Relaxed surfaces of Ag2CdSiTe4 (I-4)

Miller indices refer to the conventional cell with roughly a = 6.3 Å, c = 12.2 Å. A slab's termination, or an adsorbate's site, needn't be the most stable one. Unless it was free, the lattice is the bulk crystal's, which may come from another functional.

A (102) slab (16 Ag, 8 Cd, 8 Si and 32 Te atoms), relaxed in r2SCAN+rVV10 with the first 19 atoms held:
64
Lattice="6.3645 0 0 0 17.6687 0 0 0 30.1489" pbc="T T F"
Te 4.864 17.38 11.914
Te 1.734 10.706 13.821
Te 1.448 1.741 13.947
Te 1.5 15.293 13.923
Ag 0 4.081 13.953
Ag 0 8.498 13.953
Cd 0 12.915 13.953
Si 0 17.333 13.953
Te 1.682 6.253 14.121
Te 4.916 17.248 16.028
Te 4.682 4.166 16.13
Cd 3.182 1.788 16.16
Si 3.182 6.206 16.16
Te 4.631 8.282 16.154
Ag 3.182 10.623 16.16
Ag 3.182 15.04 16.16
Te 4.864 12.795 16.328
Te 1.734 6.121 18.235
Te 1.5 10.708 18.337
Te 4.965 8.733 6.602
Te 5.172 4.29 7.324
Te 4.748 13.298 7.284
Te 4.624 17.341 7.286
Ag 3.738 6.637 7.897
Cd 3.704 10.679 7.922
Ag 3.718 2.144 8.056
Si 3.596 15.27 8.117
Ag 5.768 8.498 9.17
Te 1.549 15.213 9.449
Cd 6.36 -0.001 9.535
Si 0.025 4.33 9.472
Te 1.411 6.457 9.463
Te 1.537 2.279 9.639
Ag 6.348 12.805 9.598
Te 1.612 10.583 9.73
Te 4.957 4.276 11.594
Cd 3.129 6.431 11.678
Te 4.719 8.772 11.704
Si 3.144 10.755 11.737
Ag 3.142 15.226 11.716
Ag 3.3 2.036 11.81
Te 4.577 12.863 11.753
Ag 0.057 3.872 18.348
Cd 0.004 8.342 18.318
Si 6.347 12.76 18.381
Te 1.54 14.751 18.39
Ag 0.015 17.027 18.375
Te 1.667 1.589 18.524
Te 4.508 3.757 20.403
Si 3.231 1.536 20.533
Te 5.005 12.765 20.516
Te 4.65 17.133 20.51
Ag 3.068 10.793 20.621
Ag 3.054 6.132 20.718
Te 4.889 8.277 20.76
Cd 2.928 14.825 20.896
Cd 0.402 3.644 21.923
Si 0.576 8.117 22.11
Ag 0.49 16.793 22.144
Ag 0.847 12.455 22.181
Te 1.948 1.509 22.685
Te 1.472 6.014 23.017
Te 1.794 10.012 22.987
Te 1.754 14.719 23.336
